Relaxed point defects in DyPtBi (F-43m)

Each is one defect in a periodic cell, named by the atoms that it adds and removes. Nearby atoms may have rearranged, and its site needn't be the most stable one. Unless it was free, the lattice is the bulk crystal's, which may come from another functional.

One interstitial Na atom (Bi27Dy27NaPt27), relaxed in r2SCAN with the lattice free:
82
Lattice="10.0495 0 -10.0495 -10.0495 -10.0495 0 0 10.0495 -10.0495" pbc="T T T"
Dy 3.428 3.415 -20.039
Dy 9.995 9.982 -20.039
Pt 1.687 1.674 -18.471
Pt 5.054 5.041 -18.412
Pt 8.368 8.355 -18.412
Dy -3.338 -0.001 -16.755
Dy 3.362 6.698 -16.755
Bi 6.711 6.698 -16.755
Bi 0.016 0.003 -16.743
Dy 0.013 3.348 -16.748
Bi 3.357 3.344 -16.743
Pt 1.69 -1.675 -15.079
Pt -1.662 1.677 -15.079
Pt 5.036 1.67 -15.079
Pt 1.683 5.022 -15.079
Pt 8.368 5.041 -15.098
Pt 5.054 8.355 -15.098
Dy 9.995 3.415 -13.472
Dy 3.428 9.982 -13.472
Dy -3.338 -3.351 -13.406
Bi 0.016 -3.339 -13.401
Bi -3.326 0.003 -13.401
Dy 0.014 0.001 -13.403
Bi 3.36 0 -13.404
Dy -3.331 3.348 -13.405
Bi 0.013 3.347 -13.404
Dy 3.359 3.346 -13.403
Bi 6.699 3.344 -13.401
Dy 0.013 6.691 -13.405
Bi 3.357 6.686 -13.401
Pt 1.687 -5.067 -11.731
Pt -1.662 -1.675 -11.727
Pt 5.036 -1.675 -11.734
Pt -5.054 1.674 -11.731
Pt 1.687 1.674 -11.731
Pt 8.427 1.674 -11.731
Pt -1.662 5.022 -11.734
Pt 5.036 5.022 -11.727
Pt 1.687 8.414 -11.731
Bi -3.338 -3.351 -10.057
Dy 0.013 -3.344 -10.056
Bi 3.357 -3.339 -10.06
Dy -3.331 0 -10.056
Bi 0.013 0 -10.057
Dy 3.359 0.001 -10.058
Bi 6.699 0.003 -10.06
Bi -3.326 3.344 -10.06
Dy 0.014 3.346 -10.058
Bi 3.36 3.347 -10.057
Dy 6.704 3.348 -10.056
Dy -3.338 6.698 -10.055
Bi 0.016 6.686 -10.06
Dy 3.361 6.691 -10.056
Bi -0.031 -6.658 -10.012
Bi -6.645 -0.045 -10.012
Pt -1.677 -5.012 -8.367
Pt -4.999 -1.69 -8.367
Pt 1.683 -1.675 -8.382
Pt -1.662 1.67 -8.382
Pt 5.036 1.677 -8.382
Pt 1.69 5.022 -8.382
Bi -3.338 -6.702 -6.706
Dy -10.038 -3.351 -6.706
Bi -6.689 -3.351 -6.706
Dy -3.338 -3.351 -6.706
Bi 0.013 -3.351 -6.706
Dy -6.689 0 -6.699
Bi -3.338 0 -6.706
Dy 0.013 0 -6.713
Bi 3.357 0.003 -6.718
Dy -3.338 3.349 -6.706
Bi 0.016 3.344 -6.718
Dy 3.361 3.348 -6.713
Pt -4.999 -5.012 -5.045
Pt -1.677 -1.69 -5.045
Pt 1.687 1.674 -4.99
Bi -6.645 -6.658 -3.399
Bi -3.338 -3.351 -3.355
Dy -6.689 -3.344 -3.355
Dy -3.345 0 -3.355
Bi -0.031 -0.045 -3.399
Na -8.363 -8.376 -1.681
